Relaxed point defects in SnSi2O6 (C2/c)

Each is one defect in a periodic cell, named by the atoms that it adds and removes. Nearby atoms may have rearranged, and its site needn't be the most stable one. Unless it was free, the lattice is the bulk crystal's, which may come from another functional.

P in place of one Si atom (O48PSi15Sn8, charge -1), loosely relaxed in r2SCAN:
72
Lattice="-9.7028 0 0.0069 -1.7918 8.9196 5.0463 1.7918 8.9196 -5.0463" pbc="T T T"
O -4.506 8.864 -4.827
O -6.979 8.157 -4.351
Si -1.553 8.157 -3.834
Si -5.48 8.154 -3.726
Sn 1.245 10.164 -3.746
O -5.004 6.636 -3.485
O -0.685 11.048 -3.406
O -0.04 8.225 -3.211
O -2.533 8.818 -2.71
O -0.542 4.486 -2.277
O -5.476 8.95 -2.318
O -0.568 13.486 -2.334
O -3.034 5.055 -1.762
O -3.059 14.02 -1.776
O -2.875 11.225 -1.582
O -7.713 6.762 -1.525
O -7.954 9.528 -1.538
Si -2.449 9.696 -1.36
Si -7.295 14.101 -1.366
Sn -4.399 3.495 -1.251
Si -7.26 5.267 -1.339
Sn 0.444 7.965 -1.259
Si -6.373 9.649 -1.16
Sn -4.385 12.421 -1.23
Si -1.502 14.147 -1.186
Si -1.484 5.152 -1.127
O -5.946 2.311 -0.981
O -5.903 11.188 -1.014
O -1.105 15.667 -0.997
O -1.006 6.649 -0.858
O -5.73 5.131 -0.751
O -5.747 13.99 -0.751
O -0.917 9.532 -0.727
O -3.409 9.074 -0.206
O -8.219 13.382 -0.243
O -8.186 4.664 -0.087
O -1.515 4.253 0.223
O -1.458 13.343 0.215
O -6.236 8.872 0.26
O -4.05 3.964 0.731
O -8.124 2.353 0.845
O -8.795 8.309 0.79
O -3.945 12.768 0.765
O -3.698 6.698 0.891
O -8.632 11.117 1.039
O -3.772 15.543 0.984
P -8.018 3.775 1.169
Si -3.344 8.235 1.166
Si -8.2 12.637 1.197
Sn -5.246 5.575 1.256
Sn -10.147 9.872 1.277
Si -2.379 12.64 1.349
Sn -5.287 14.349 1.284
Si -2.539 3.673 1.37
Si -7.231 8.23 1.36
O -1.959 11.116 1.508
O -6.816 6.697 1.587
O -6.598 4.02 1.797
O -1.794 8.327 1.76
O -6.644 12.778 1.784
O -9.011 4.32 2.247
O -4.371 8.809 2.274
O -9.132 13.345 2.334
O -7.194 9.029 2.757
O -9.691 9.535 3.274
O -9.589 6.654 3.386
O -4.731 11.141 3.478
Si -4.268 9.613 3.682
Sn -1.364 7.97 3.805
Si -8.15 9.693 3.886
O -2.704 9.508 4.12
O -5.176 8.92 4.836

P in place of one Si atom (O96PSi31Sn16, charge +1), loosely relaxed in r2SCAN:
144
Lattice="11.4946 0 -5.0532 7.911 -8.9196 5.0395 -7.911 -8.9196 -5.0395" pbc="T T T"
O 4.494 -9.494 -9.362
Sn 3.112 -7.988 -8.822
O 1.787 -9.557 -8.3
O -0.707 -8.992 -7.764
O 6.09 -8.847 -7.382
O 8.421 -3.868 -6.853
O 8.429 -12.764 -6.831
O 3.592 -8.306 -6.839
O 3.767 -11.109 -6.574
O 8.612 -6.654 -6.603
Si 4.176 -12.641 -6.364
Si -0.664 -8.19 -6.367
Si 9.032 -8.183 -6.38
Sn 7.086 -14.349 -6.312
Sn 2.235 -9.903 -6.293
Sn 7.109 -5.447 -6.261
Si 5.152 -8.175 -6.248
O 5.548 -6.634 -6.065
O 0.702 -11.107 -6.027
O 5.738 -12.776 -5.781
O 0.898 -8.318 -5.784
O 5.759 -3.858 -5.803
O 8.092 -8.862 -5.252
O 3.266 -4.447 -5.279
O 3.24 -13.315 -5.223
O -1.602 -8.876 -5.243
O 5.188 -8.973 -4.852
O 10.018 -4.513 -4.853
O 10.041 -13.429 -4.847
O -4.504 -8.979 -4.847
O 7.542 -14.003 -4.307
O 2.694 -9.541 -4.3
O 12.392 -9.546 -4.313
O 7.536 -5.083 -4.283
O 7.722 -11.198 -4.056
O 2.867 -6.747 -4.055
O 12.575 -6.743 -4.058
O 7.718 -2.286 -4.07
O 12.571 -15.553 -4.025
O -1.985 -11.209 -4.045
Si 8.136 -9.668 -3.855
Si 3.289 -5.221 -3.854
Si 12.984 -5.213 -3.854
Si 8.135 -0.76 -3.854
Si 3.285 -14.136 -3.837
P 13.015 -14.127 -3.825
Sn 6.195 -12.416 -3.785
Si -1.565 -9.681 -3.847
Sn 1.338 -7.964 -3.777
Sn 11.045 -7.955 -3.789
Sn 6.197 -3.501 -3.763
Si 9.101 -14.125 -3.728
Si -5.437 -9.664 -3.718
Si 4.257 -9.669 -3.721
Si -0.599 -5.213 -3.716
Si 9.106 -5.206 -3.708
O 9.552 -15.644 -3.514
O -5.044 -11.195 -3.515
O 4.668 -11.198 -3.513
O -0.188 -6.742 -3.512
O 9.521 -6.734 -3.517
O 4.653 -2.297 -3.544
O 4.844 -13.993 -3.252
O -0.002 -9.55 -3.263
O 9.7 -9.538 -3.275
O 4.849 -5.083 -3.268
O 12.114 -13.44 -2.784
O 2.34 -13.483 -2.68
O -2.5 -8.989 -2.721
O 7.203 -8.975 -2.728
O 2.353 -4.516 -2.736
O 12.047 -4.528 -2.722
O -0.558 -13.33 -2.305
O 9.152 -13.324 -2.328
O 4.296 -8.868 -2.325
O 14.002 -8.892 -2.335
O -0.568 -4.403 -2.323
O 9.144 -4.4 -2.315
O 6.646 -12.774 -1.784
O 1.8 -8.325 -1.78
O 11.505 -8.323 -1.794
O 6.64 -3.846 -1.769
O 11.661 -11.138 -1.589
O 6.841 -15.577 -1.533
O 1.93 -11.157 -1.471
O 6.833 -6.634 -1.543
O 16.535 -6.639 -1.53
O 1.97 -2.191 -1.527
Sn 5.314 -14.368 -1.265
Si 2.397 -12.659 -1.305
Si 12.115 -12.634 -1.324
Sn 0.434 -9.882 -1.262
Sn 10.148 -9.889 -1.276
Si 7.249 -8.163 -1.338
Si 16.951 -8.166 -1.332
Sn 5.297 -5.433 -1.255
Si 2.385 -3.723 -1.329
Si 3.367 -17.106 -1.21
Si -1.508 -12.629 -1.195
Si 8.209 -12.639 -1.202
Si 3.361 -8.186 -1.194
Si 13.068 -8.19 -1.212
Si -1.501 -3.715 -1.197
Si 8.203 -3.718 -1.186
O 3.778 -15.575 -0.994
O -1.091 -11.102 -0.989
O 8.628 -11.112 -0.997
O 3.77 -6.655 -0.99
O 13.482 -6.663 -1.008
O -1.091 -2.183 -1
O 8.81 -8.3 -0.755
O 3.939 -12.789 -0.714
O -0.902 -8.302 -0.738
O 3.946 -3.855 -0.745
O 16.024 -8.865 -0.205
O 6.31 -8.838 -0.204
O 1.449 -4.412 -0.201
O 1.469 -13.379 -0.108
O 8.245 -13.446 0.194
O 3.401 -9.007 0.194
O 13.107 -9.001 0.181
O 8.248 -4.521 0.209
O 5.742 -13.992 0.74
O 10.606 -9.545 0.721
O 5.748 -5.084 0.748
O 5.966 -11.175 0.975
O 10.794 -6.744 0.989
Sn 4.452 -12.372 1.248
Si 6.361 -9.64 1.189
Sn 9.26 -7.954 1.244
Si 2.458 -9.689 1.319
Si 12.165 -9.68 1.306
Si 7.309 -5.212 1.333
Sn 4.394 -3.502 1.257
O 2.868 -11.23 1.521
O 7.732 -6.74 1.536
O 2.988 -14.035 1.76
O 7.92 -9.526 1.773
O 3.051 -5.078 1.781
O 5.424 -8.971 2.325
O 12.209 -8.878 2.704
O 9.713 -8.309 3.253
Sn 8.359 -9.891 3.767
O 7.027 -8.293 4.305

P in place of one Si atom (O48PSi15Sn8, charge +1), loosely relaxed in HSE06:
72
Lattice="-9.7028 0 0.0069 -1.7918 8.9196 5.0463 1.7918 8.9196 -5.0463" pbc="T T T"
O -4.503 8.855 -4.866
O -6.999 8.356 -4.329
Si -1.569 8.167 -3.842
Sn 1.323 9.862 -3.785
Si -5.439 8.179 -3.74
O -5.055 6.643 -3.55
O -0.146 11.123 -3.519
O -0.006 8.296 -3.253
O -2.494 8.861 -2.715
O -0.567 4.526 -2.312
O -5.406 8.977 -2.345
O -0.568 13.433 -2.329
O -3.076 5.069 -1.78
O -7.898 9.514 -1.809
O -3.075 13.964 -1.815
O -2.886 11.192 -1.556
O -7.792 6.678 -1.463
Sn -4.403 3.469 -1.259
Si -7.311 5.182 -1.294
Sn 0.423 7.946 -1.253
Si -2.456 9.67 -1.326
Si -7.299 14.122 -1.3
Si -1.518 5.216 -1.199
Si -6.34 9.654 -1.213
Sn -4.391 12.387 -1.212
Si -1.507 14.128 -1.21
O -5.924 2.259 -1.007
O -1.099 6.739 -0.993
O -5.933 11.189 -1.028
O -1.078 15.652 -1.015
O -5.771 5.042 -0.702
O -0.898 9.539 -0.738
O -5.745 13.97 -0.74
O -3.395 9.007 -0.191
O -8.234 13.402 -0.204
O -8.237 4.464 -0.097
O -1.469 4.415 0.198
O -6.308 8.851 0.178
O -1.481 13.342 0.192
O -3.964 3.854 0.741
O -8.803 8.312 0.73
O -3.959 12.774 0.758
O -8.637 2.299 1.045
O -3.751 6.674 0.986
O -8.624 11.105 1.007
O -3.793 15.567 0.995
P -8.191 3.721 1.24
Si -3.344 8.203 1.2
Si -8.209 12.626 1.217
Si -2.399 3.717 1.318
Sn -5.261 5.474 1.251
Si -7.243 8.164 1.306
Sn -0.446 9.9 1.259
Si -2.39 12.647 1.335
Sn -5.31 14.359 1.277
O -6.822 6.63 1.507
O -1.956 11.127 1.53
O -6.728 3.816 1.773
O -1.786 8.328 1.783
O -6.654 12.782 1.799
O -9.087 4.41 2.281
O -4.277 8.873 2.335
O -9.149 13.297 2.364
O -7.195 8.957 2.705
O -9.691 9.516 3.256
O -9.548 6.697 3.491
O -4.666 11.192 3.534
Si -4.245 9.668 3.732
Sn -1.344 7.945 3.765
Si -8.126 9.65 3.827
O -2.678 9.541 4.317
O -5.168 8.974 4.86

P in place of one Si atom (O48PSi15Sn8, charge -1), loosely relaxed in HSE06:
72
Lattice="-9.7028 0 0.0069 -1.7918 8.9196 5.0463 1.7918 8.9196 -5.0463" pbc="T T T"
O -4.509 8.87 -4.832
O -6.967 8.144 -4.362
Si -1.558 8.156 -3.825
Si -5.477 8.151 -3.735
Sn 1.245 10.149 -3.749
O -4.988 6.639 -3.494
O -0.672 11.058 -3.429
O -0.051 8.226 -3.202
O -2.531 8.826 -2.704
O -0.551 4.476 -2.283
O -5.483 8.941 -2.326
O -0.573 13.48 -2.34
O -3.031 5.042 -1.769
O -3.052 14.015 -1.784
O -2.886 11.22 -1.567
O -7.729 6.758 -1.518
O -7.95 9.533 -1.543
Si -2.453 9.694 -1.352
Si -7.296 14.099 -1.358
Sn -4.404 3.487 -1.251
Si -7.262 5.27 -1.332
Sn 0.448 7.978 -1.266
Si -6.373 9.647 -1.169
Sn -4.381 12.418 -1.231
Si -1.499 14.145 -1.192
Si -1.483 5.152 -1.136
O -5.936 2.306 -0.993
O -5.891 11.182 -1.028
O -1.093 15.66 -1.01
O -0.997 6.646 -0.877
O -5.736 5.128 -0.745
O -0.924 9.531 -0.719
O -5.751 13.978 -0.744
O -3.402 9.066 -0.197
O -8.212 13.373 -0.237
O -8.177 4.668 -0.075
O -1.519 4.26 0.216
O -1.463 13.347 0.209
O -6.236 8.884 0.255
O -4.044 3.977 0.718
O -8.792 8.311 0.781
O -3.941 12.773 0.757
O -8.122 2.361 0.855
O -3.707 6.702 0.909
O -8.647 11.126 1.047
O -3.785 15.546 0.997
P -8.019 3.776 1.175
Si -3.346 8.237 1.179
Si -8.201 12.639 1.207
Sn -5.247 5.579 1.255
Si -7.23 8.234 1.348
Sn -10.144 9.867 1.277
Si -2.377 12.639 1.341
Sn -5.288 14.355 1.283
Si -2.541 3.68 1.36
O -1.945 11.121 1.5
O -6.805 6.706 1.573
O -6.607 4.035 1.806
O -1.798 8.33 1.772
O -6.646 12.784 1.792
O -9.004 4.323 2.255
O -4.37 8.817 2.28
O -9.127 13.351 2.342
O -7.202 9.022 2.749
O -9.687 9.53 3.267
O -9.601 6.646 3.396
O -4.741 11.134 3.494
Si -4.27 9.609 3.692
Sn -1.368 7.976 3.818
Si -8.149 9.692 3.879
O -2.71 9.507 4.128
O -5.175 8.914 4.844

P in place of one Si atom (O48PSi15Sn8, atomic moments summing to 0.9 μB), loosely relaxed in HSE06:
72
Lattice="-9.7028 0 0.0069 -1.7918 8.9196 5.0463 1.7918 8.9196 -5.0463" pbc="T T T"
O -4.51 8.851 -4.849
O -6.984 8.22 -4.354
Si -1.57 8.148 -3.834
Sn 1.276 9.963 -3.777
Si -5.462 8.144 -3.742
O -5.019 6.622 -3.523
O -0.396 11.085 -3.482
O -0.036 8.247 -3.226
O -2.515 8.837 -2.711
O -0.557 4.498 -2.303
O -5.453 8.941 -2.34
O -0.568 13.458 -2.335
O -3.054 5.044 -1.775
O -3.065 13.983 -1.801
O -7.929 9.517 -1.675
O -2.878 11.199 -1.573
O -7.755 6.72 -1.497
Sn -4.408 3.471 -1.252
Si -7.283 5.228 -1.32
Sn 0.432 7.952 -1.254
Si -2.456 9.674 -1.339
Si -7.295 14.11 -1.325
Si -1.5 5.181 -1.174
Si -6.355 9.642 -1.194
Sn -4.381 12.395 -1.226
Si -1.506 14.133 -1.203
O -5.942 2.279 -0.981
O -5.905 11.177 -1.038
O -1.096 15.653 -1.018
O -1.053 6.69 -0.936
O -5.751 5.084 -0.728
O -0.913 9.529 -0.728
O -5.745 13.966 -0.744
O -3.403 9.032 -0.196
O -8.221 13.383 -0.22
O -8.203 4.578 -0.089
O -1.482 4.336 0.202
O -6.271 8.866 0.219
O -1.472 13.339 0.197
O -4.004 3.907 0.733
O -8.795 8.31 0.755
O -3.947 12.76 0.753
O -3.731 6.679 0.944
O -8.402 2.334 0.96
O -8.639 11.108 1.024
O -3.791 15.543 0.998
P -8.107 3.761 1.208
Si -3.35 8.211 1.187
Si -8.207 12.624 1.21
Si -2.462 3.707 1.334
Sn -5.255 5.518 1.251
Si -7.235 8.198 1.33
Sn -10.15 9.875 1.273
Si -2.381 12.636 1.335
Sn -5.296 14.337 1.28
O -6.81 6.667 1.543
O -1.95 11.118 1.515
O -6.66 3.928 1.781
O -1.799 8.326 1.776
O -6.652 12.767 1.796
O -9.049 4.375 2.27
O -4.335 8.837 2.3
O -9.137 13.32 2.35
O -7.201 8.993 2.727
O -9.693 9.519 3.264
O -9.569 6.669 3.441
O -4.713 11.152 3.516
Si -4.269 9.627 3.708
Sn -1.358 7.946 3.782
Si -8.142 9.666 3.857
O -2.704 9.509 4.216
O -5.178 8.931 4.851
